Relaxed structures from a DFT study of Cl on N's site in Al7BN8 (Cm)

They can include metastable forms and reference structures, such as a clean host or a free molecule. Learned potentials proposed many of the starting structures, and made any amorphous part.

A periodic cell (Al42B6ClN47, charge -1, net moment 1 μB), relaxed in DD-RSH-CAM:
96
Lattice="9.7657 0 0.0055 4.8829 -9.1373 0.0027 -0.0177 0 -10.5579" pbc="T T T"
Al 4.886 -3.054 -10.551
Al 5.019 -6.074 -10.544
Al 9.769 -6.099 -10.548
N 12.905 -6.146 -10.498
Al 9.901 -3.079 -10.542
N 8.022 -3.006 -10.501
Al 9.699 -0.007 -10.506
Al 7.412 -7.654 -9.676
N 10.393 -7.605 -9.666
Al 2.53 -1.5 -9.678
N 5.509 -1.547 -9.669
Al 12.277 -7.73 -9.63
N 5.527 -7.614 -9.646
Al 2.496 -4.638 -9.617
N 10.374 -4.611 -9.607
N 5.492 -4.542 -9.609
Al 7.379 -4.513 -9.613
N 10.41 -1.539 -9.643
Al 7.394 -1.422 -9.634
Al 4.669 -7.404 -8.034
Al 9.551 -1.749 -8.033
Al 10.001 -7.592 -7.87
Al 5.119 -1.56 -7.872
N 8.054 -7.789 -7.828
N 3.02 -4.609 -7.769
Al 4.935 -4.582 -7.833
Al 9.819 -4.571 -7.83
N 7.906 -4.542 -7.765
N 3.172 -1.363 -7.83
N 12.647 -7.233 -7.705
N 7.761 -1.917 -7.709
Al 7.474 -0.006 -7.187
B 3.101 -0.007 -7.085
Al 7.383 -6.182 -6.962
N 5.522 -6.139 -7.009
N 10.553 -6.033 -6.955
N 5.671 -3.122 -6.956
Al 2.498 -2.969 -6.966
N 10.403 -3.012 -7.007
Cl 0.737 -0.008 -6.991
N 5.61 -0.007 -7.017
B 12.18 -5.981 -6.939
B 7.296 -3.171 -6.942
N 3.137 -0.007 -5.582
N 12.739 -6.03 -5.359
N 7.856 -3.121 -5.363
Al 4.871 -6.103 -5.27
Al 9.754 -3.049 -5.268
Al 4.995 -0.008 -5.272
N 7.931 -0.008 -5.299
N 7.973 -6.153 -5.22
Al 9.845 -6.081 -5.226
Al 4.961 -3.072 -5.229
N 3.09 -3 -5.223
Al 9.694 -0.008 -4.91
N 10.372 -7.618 -4.352
Al 12.231 -7.608 -4.398
N 5.488 -1.535 -4.354
Al 7.347 -1.546 -4.4
Al 7.431 -7.706 -4.306
N 5.505 -7.594 -4.323
N 5.48 -4.613 -4.339
Al 7.363 -4.649 -4.325
Al 2.481 -4.502 -4.327
N 10.362 -4.539 -4.337
N 10.387 -1.559 -4.321
Al 2.548 -1.446 -4.31
N 12.82 -7.732 -2.586
Al 9.821 -7.604 -2.571
Al 4.958 -4.559 -2.561
Al 9.841 -4.594 -2.558
Al 4.938 -1.549 -2.574
N 7.939 -1.421 -2.589
Al 4.979 -7.612 -2.527
N 7.928 -4.68 -2.486
N 3.047 -4.471 -2.489
Al 9.862 -1.541 -2.524
N 7.923 -7.375 -2.439
N 3.039 -1.775 -2.443
Al 2.522 -0.007 -1.795
N 5.696 -0.008 -1.785
B 7.354 -0.007 -1.809
N 5.72 -6.071 -1.716
B 7.375 -6.065 -1.693
N 10.447 -6.102 -1.705
Al 12.285 -6.127 -1.68
B 2.491 -3.086 -1.695
N 10.603 -3.082 -1.714
N 5.564 -3.05 -1.708
Al 7.402 -3.024 -1.683
N 0.667 -0.007 -1.69
N 7.845 -0.007 -0.352
N 7.889 -6.062 -0.085
N 3.006 -3.09 -0.089
N 3.148 -0.008 -0.023
Al 5.031 -0.008 -0.013

A periodic cell (Al42B6ClN47, charge -2), relaxed in DD-RSH-CAM:
96
Lattice="9.7657 0 0.0055 4.8829 -9.1373 0.0027 -0.0177 0 -10.5579" pbc="T T T"
Al 4.876 -9.122 -10.504
N 7.981 -9.096 -10.469
Al 9.647 -6.095 -10.485
N 12.881 -6.061 -10.539
Al 4.851 -3.055 -10.538
N 7.989 -3.066 -10.505
Al 9.867 -3.023 -10.46
Al 4.991 0 -10.529
Al 7.363 -7.458 -9.77
N 5.459 -7.571 -9.666
N 10.447 -7.609 -9.725
Al 12.267 -7.574 -9.69
Al 7.397 -4.614 -9.586
N 10.344 -4.58 -9.624
Al 12.207 -4.602 -9.614
N 5.484 -4.545 -9.633
Al 7.343 -1.572 -9.619
N 5.456 -1.548 -9.634
Al 2.48 -1.485 -9.549
N 10.363 -1.464 -9.519
N 8.374 -6.463 -8.523
Al 9.911 -7.432 -7.968
Al 4.801 -7.592 -7.872
Al 9.665 -4.623 -7.878
Al 4.914 -4.539 -7.855
N 12.679 -7.389 -7.823
N 3.003 -4.724 -7.783
N 7.788 -1.609 -7.772
Al 4.967 -1.494 -7.83
N 7.79 -4.184 -7.719
N 3.097 -1.649 -7.714
Al 9.747 -1.471 -7.708
Cl 7.062 -8.369 -7.461
Al 7.357 -5.881 -7.07
Al 12.266 -9.069 -6.981
N 10.333 -9.027 -7.027
N 5.502 -6.06 -7.032
B 12.18 -6.058 -7.029
N 10.621 -6.029 -6.969
N 10.311 -3.121 -6.993
N 5.638 -3.004 -6.969
B 7.262 -2.961 -7.001
Al 2.384 -3.166 -6.922
B 2.395 -0.738 -6.544
N 12.749 -6.125 -5.351
Al 0.095 -0.141 -5.391
Al 4.87 -6.146 -5.306
N 7.988 -6.136 -5.326
Al 9.878 -6.111 -5.258
Al 9.712 -3.085 -5.257
N 7.824 -3.037 -5.346
Al 4.925 -0.03 -5.252
N 3.074 -3.122 -5.194
Al 4.954 -3.07 -5.238
N 3.07 -0.2 -5.19
N 7.927 -0.028 -5.216
N 5.495 -7.701 -4.448
Al 7.376 -7.669 -4.417
N 5.468 -4.635 -4.375
Al 7.349 -4.619 -4.406
Al 12.242 -7.665 -4.341
N 10.363 -7.643 -4.335
Al 2.46 -4.604 -4.326
N 10.346 -4.581 -4.322
Al 2.405 -1.668 -4.259
N 10.287 -1.613 -4.262
N 5.488 -1.546 -4.324
Al 7.357 -1.519 -4.321
Al 4.951 -7.672 -2.629
Al 9.812 -7.605 -2.563
N 7.894 -7.525 -2.578
N 7.89 -4.682 -2.589
Al 4.918 -4.571 -2.602
Al 4.933 -1.559 -2.561
N 12.793 -7.76 -2.499
Al 9.813 -4.591 -2.545
N 3.006 -4.454 -2.489
Al 9.79 -1.529 -2.507
N 7.883 -1.402 -2.461
N 3.008 -1.699 -2.437
N 5.657 -6.107 -1.817
B 7.309 -6.058 -1.809
N 10.39 -6.101 -1.68
Al 12.229 -6.103 -1.682
N 5.52 -3.077 -1.704
Al 7.361 -3.079 -1.674
N 10.564 -3.052 -1.666
B 2.433 -3.041 -1.654
N 0.65 -0.01 -1.685
Al 2.489 -0.007 -1.675
N 5.682 -0.02 -1.73
B 7.331 -0.033 -1.696
N 7.792 -6.035 -0.373
N 2.966 -3.036 -0.073
N 7.881 -0.023 -0.112
Al 5.003 -6.056 -0.028

A periodic cell (Al42B6ClN47, charge -3, net moment 1 μB), relaxed in DD-RSH-CAM:
96
Lattice="9.7657 0 0.0055 4.8829 -9.1373 0.0027 -0.0177 0 -10.5579" pbc="T T T"
Al 4.944 -6.039 -10.551
Al 4.838 -3.025 -10.552
Al 9.72 -6.11 -10.548
N 12.842 -6.081 -10.525
N 7.959 -3.054 -10.53
Al 9.827 -3.096 -10.549
Al 7.303 -7.661 -9.772
Al 2.421 -1.474 -9.776
N 5.433 -7.577 -9.729
N 10.415 -7.607 -9.672
N 10.317 -1.559 -9.727
N 5.53 -1.528 -9.675
Al 7.393 -1.529 -9.651
Al 12.278 -7.607 -9.645
Al 2.447 -4.608 -9.62
N 10.333 -4.611 -9.615
N 5.45 -4.523 -9.618
Al 7.33 -4.525 -9.618
N 8.073 -7.638 -8.067
N 3.189 -1.492 -8.067
B 7.394 -9.135 -7.914
Al 4.855 -7.823 -7.926
Al 9.94 -7.607 -7.874
Al 5.056 -1.526 -7.876
Al 9.731 -1.317 -7.927
N 12.676 -7.39 -7.768
N 3.011 -4.673 -7.779
Al 4.928 -4.656 -7.847
N 7.896 -4.46 -7.775
Al 9.812 -4.479 -7.843
N 7.79 -1.748 -7.776
N 5.538 -6.239 -7.051
Al 12.311 -9.136 -6.963
Al 7.391 -6.176 -7.037
B 12.191 -6.052 -7.001
N 10.565 -6.018 -7.002
N 5.677 -3.117 -7.004
B 7.306 -3.082 -7.005
Al 2.507 -2.956 -7.039
N 10.42 -2.894 -7.046
N 10.376 -9.135 -6.885
Cl 7.197 -9.136 -6.122
N 12.761 -6.066 -5.402
N 7.876 -3.067 -5.406
Al 4.885 -9.134 -5.25
Al 4.889 -6.147 -5.314
N 7.989 -6.15 -5.261
Al 9.877 -6.069 -5.262
Al 4.993 -3.065 -5.264
N 3.106 -2.984 -5.263
Al 9.771 -2.988 -5.31
N 12.785 -9.136 -5.166
Al 9.807 -9.136 -5.046
N 5.481 -4.624 -4.388
Al 7.369 -4.605 -4.386
Al 2.486 -4.529 -4.388
N 10.364 -4.51 -4.385
N 5.472 -7.6 -4.311
Al 12.261 -7.6 -4.327
N 10.43 -7.538 -4.327
N 5.547 -1.596 -4.33
Al 7.378 -1.534 -4.329
N 10.355 -1.533 -4.31
Al 7.368 -7.527 -4.139
Al 2.486 -1.607 -4.143
N 8.291 -9.135 -3.851
Al 9.73 -7.621 -2.597
Al 9.807 -4.59 -2.592
Al 4.924 -4.545 -2.596
Al 4.847 -1.514 -2.601
N 12.806 -7.744 -2.495
Al 4.952 -7.611 -2.533
N 7.897 -4.607 -2.545
N 3.014 -4.528 -2.547
Al 9.836 -1.524 -2.531
N 7.925 -1.391 -2.498
N 7.846 -7.229 -2.363
N 2.963 -1.905 -2.368
Al 7.452 -9.135 -1.904
N 10.584 -9.136 -1.767
N 5.579 -9.136 -1.735
B 12.211 -9.135 -1.732
N 10.389 -6.103 -1.716
Al 12.226 -6.122 -1.695
N 5.659 -6.027 -1.721
B 7.318 -6.011 -1.656
B 2.435 -3.122 -1.659
N 10.543 -3.108 -1.718
N 5.507 -3.031 -1.72
Al 7.343 -3.012 -1.699
N 12.746 -9.136 -0.187
N 8.04 -9.136 -0.128
N 7.839 -6.019 -0.108
N 2.957 -3.115 -0.111
Al 9.907 -9.136 -0.014
Al 9.755 0.001 0.004

A periodic cell (Al42B6ClN47, charge -4), relaxed in DD-RSH-CAM:
96
Lattice="9.7657 0 0.0055 4.8829 -9.1373 0.0027 -0.0177 0 -10.5579" pbc="T T T"
Al 9.732 -6.12 -10.538
N 12.84 -6.114 -10.508
Al 4.939 -6.045 -10.545
Al 9.821 -3.09 -10.542
Al 4.85 -3.015 -10.543
N 7.957 -3.021 -10.513
Al 9.702 0.001 -10.545
Al 7.306 -7.667 -9.762
Al 2.424 -1.468 -9.765
N 5.44 -7.577 -9.725
N 10.434 -7.614 -9.67
N 10.322 -1.558 -9.72
N 5.55 -1.521 -9.674
Al 12.32 -7.699 -9.594
N 10.334 -4.61 -9.614
Al 12.218 -4.625 -9.61
N 5.451 -4.524 -9.617
Al 7.335 -4.508 -9.614
Al 7.435 -1.436 -9.599
N 8.093 -7.639 -8.064
N 3.21 -1.492 -8.065
B 7.42 -9.136 -7.921
Al 4.792 -7.81 -7.934
Al 9.968 -7.6 -7.873
Al 5.086 -1.533 -7.876
Al 9.671 -1.327 -7.932
Al 4.922 -4.656 -7.845
N 3.009 -4.635 -7.773
N 7.893 -4.497 -7.769
Al 9.805 -4.479 -7.841
N 12.659 -7.279 -7.713
N 7.774 -1.857 -7.723
Al 12.345 -9.135 -7.068
N 5.533 -6.239 -7.047
Al 7.388 -6.194 -7.035
N 10.554 -5.995 -6.988
B 12.193 -6.008 -6.98
N 5.667 -3.141 -6.989
B 7.309 -3.126 -6.984
Al 2.504 -2.939 -7.036
N 10.416 -2.896 -7.041
N 10.385 -9.135 -6.895
Cl 2.321 0.001 -6.135
N 12.761 -6.034 -5.378
N 7.876 -3.098 -5.383
Al 4.886 -6.144 -5.31
Al 9.867 -6.061 -5.258
Al 4.984 -3.073 -5.26
N 3.097 -2.981 -5.252
Al 9.767 -2.991 -5.306
Al -0.008 0.001 -5.288
N 12.776 -9.136 -5.216
N 7.979 -6.153 -5.25
Al 9.816 -9.136 -5.065
Al 12.259 -7.598 -4.367
N 5.476 -4.626 -4.372
Al 7.363 -4.612 -4.363
Al 2.481 -4.521 -4.365
N 10.359 -4.508 -4.368
Al 7.376 -1.535 -4.37
N 5.472 -7.607 -4.322
N 10.424 -7.536 -4.339
N 5.542 -1.597 -4.343
N 10.356 -1.528 -4.319
Al 7.363 -7.534 -4.139
Al 2.481 -1.6 -4.141
N 8.291 -9.135 -3.854
Al 9.728 -7.623 -2.607
Al 9.804 -4.59 -2.577
Al 4.921 -4.545 -2.581
Al 4.845 -1.512 -2.611
N 7.923 -1.404 -2.551
N 12.804 -7.731 -2.547
Al 4.946 -7.616 -2.543
N 7.893 -4.61 -2.522
N 3.011 -4.524 -2.523
Al 9.83 -1.52 -2.54
N 7.844 -7.228 -2.363
N 2.962 -1.906 -2.367
Al 7.451 -9.135 -1.898
N 10.573 -9.136 -1.794
B 12.216 -9.135 -1.784
N 5.578 -9.136 -1.735
N 10.39 -6.109 -1.714
Al 12.23 -6.143 -1.684
N 5.655 -6.031 -1.717
B 2.44 -3.125 -1.652
N 10.54 -3.104 -1.713
N 5.508 -3.025 -1.718
Al 7.347 -2.992 -1.688
B 7.323 -6.008 -1.649
N 12.734 -9.136 -0.325
N 8.053 -9.136 -0.13
N 7.843 -6.017 -0.102
N 2.962 -3.116 -0.104
Al 9.931 -9.136 -0.021

A periodic cell (Al42B6ClN47, charge +1, net moment 1 μB), relaxed in DD-RSH-CAM:
96
Lattice="9.7657 0 0.0055 4.8829 -9.1373 0.0027 -0.0177 0 -10.5579" pbc="T T T"
N 12.909 -6.111 -10.524
N 8.026 -3.028 -10.527
N 3.127 -0.001 -10.534
Al 9.718 -0.001 -10.525
N 10.374 -7.592 -9.658
Al 12.244 -7.64 -9.671
N 5.491 -1.547 -9.662
Al 7.361 -1.499 -9.675
N 5.512 -7.611 -9.648
Al 7.402 -7.649 -9.643
Al 2.496 -4.611 -9.645
N 10.377 -4.602 -9.626
N 5.495 -4.538 -9.628
Al 7.38 -4.527 -9.642
Al 2.52 -1.491 -9.645
N 10.395 -1.528 -9.645
Al 4.711 -7.337 -8.034
Al 9.593 -1.802 -8.032
Al 9.965 -7.598 -7.865
Al 4.952 -4.551 -7.851
Al 5.083 -1.542 -7.868
N 8.031 -7.789 -7.77
N 12.676 -7.322 -7.759
N 3.034 -4.64 -7.798
Al 9.835 -4.588 -7.849
N 7.919 -4.498 -7.794
N 7.792 -1.816 -7.763
N 3.149 -1.35 -7.773
Al 7.438 0 -7.085
N 5.536 -6.097 -7.007
Al 7.39 -6.128 -6.976
N 10.575 -6.055 -6.975
B 12.185 -6.022 -6.966
N 5.693 -3.086 -6.977
B 7.302 -3.117 -6.968
Al 2.507 -3.01 -6.98
N 10.418 -3.041 -7.005
Cl 0.693 -0.002 -7.02
B 3.057 -0.001 -7.002
N 5.587 0 -7.001
N 12.743 -6.06 -5.384
N 7.86 -3.078 -5.387
N 3.099 -0.001 -5.448
Al 4.872 -6.091 -5.277
N 3.115 -3.039 -5.253
Al 9.754 -3.049 -5.275
Al 4.998 -0.001 -5.254
N 7.93 -0.001 -5.264
N 7.998 -6.1 -5.249
Al 9.872 -6.074 -5.239
Al 4.989 -3.065 -5.242
Al 9.701 -0.001 -4.923
Al 7.409 -7.591 -4.365
Al 12.23 -7.606 -4.371
N 5.489 -4.606 -4.353
Al 2.487 -4.523 -4.351
N 10.372 -4.533 -4.35
Al 2.526 -1.548 -4.368
N 5.489 -1.525 -4.35
Al 7.347 -1.532 -4.374
N 5.513 -7.588 -4.333
N 10.372 -7.614 -4.347
Al 7.369 -4.615 -4.348
N 10.396 -1.551 -4.33
N 12.821 -7.728 -2.556
Al 9.843 -7.601 -2.569
Al 9.846 -4.591 -2.575
Al 4.963 -4.549 -2.578
Al 4.961 -1.539 -2.572
N 7.938 -1.411 -2.559
Al 4.973 -7.606 -2.534
N 7.928 -7.495 -2.52
N 7.929 -4.708 -2.507
N 3.046 -4.43 -2.51
N 3.044 -1.644 -2.523
Al 9.855 -1.534 -2.532
N 5.709 -0.001 -1.764
B 7.347 -0.001 -1.766
N 5.73 -6.075 -1.739
B 7.354 -6.081 -1.718
N 10.443 -6.093 -1.713
Al 12.281 -6.094 -1.696
B 2.471 -3.057 -1.722
N 10.613 -3.064 -1.736
N 5.561 -3.045 -1.716
Al 7.399 -3.045 -1.699
N 0.663 -0.001 -1.698
Al 2.503 -0.001 -1.697
N 7.852 -0.001 -0.255
N 7.879 -6.09 -0.117
N 2.997 -3.049 -0.119
Al 5.042 -6.065 -0.007
Al 9.776 -6.091 -0.004
Al 9.925 -3.075 -0.004
Al 4.894 -3.049 -0.006
Al 5.026 -0.001 0.002
